Relaxed crystal structures

InSe (Fm-3m), relaxed in r2SCAN+rVV10:
{"group": "Fm-3m", "cell": {"a": 5.829}, "sites": [["In", "4a", 0, 0, 0], ["Se", "4b", 0.5, 0.5, 0.5]]}

InSe (C2/c), no spin, relaxed in r2SCAN+rVV10:
{"group": "C2/c", "cell": {"a": 11.355, "b": 11.302, "c": 15.363, "beta": 107.05}, "sites": [["In", "8f", 0.4171, 0.2527, 0.1166], ["In", "8f", 0.3053, 0.0149, 0.3697], ["In", "8f", 0.0834, 0.1554, 0.1503], ["In", "8f", 0.1656, 0.3981, 0.3628], ["Se", "4e", 0, 0.011, 0.25], ["Se", "4e", 0, 0.5324, 0.25], ["Se", "8f", 0.1916, 0.0578, 0.0406], ["Se", "8f", 0.2669, 0.268, 0.2663], ["Se", "8f", 0.0612, 0.2926, 0.4683]]}

GeSe (P213), relaxed in r2SCAN+rVV10:
{"group": "P2_13", "cell": {"a": 5.734}, "sites": [["Ge", "4a", 0.0276, 0.0276, 0.0276], ["Se", "4a", 0.5191, 0.5191, 0.5191]]}

GeSe (Fm-3m), relaxed in PBEsol:
{"group": "Fm-3m", "cell": {"a": 5.562}, "sites": [["Ge", "4a", 0, 0, 0], ["Se", "4b", 0.5, 0.5, 0.5]]}
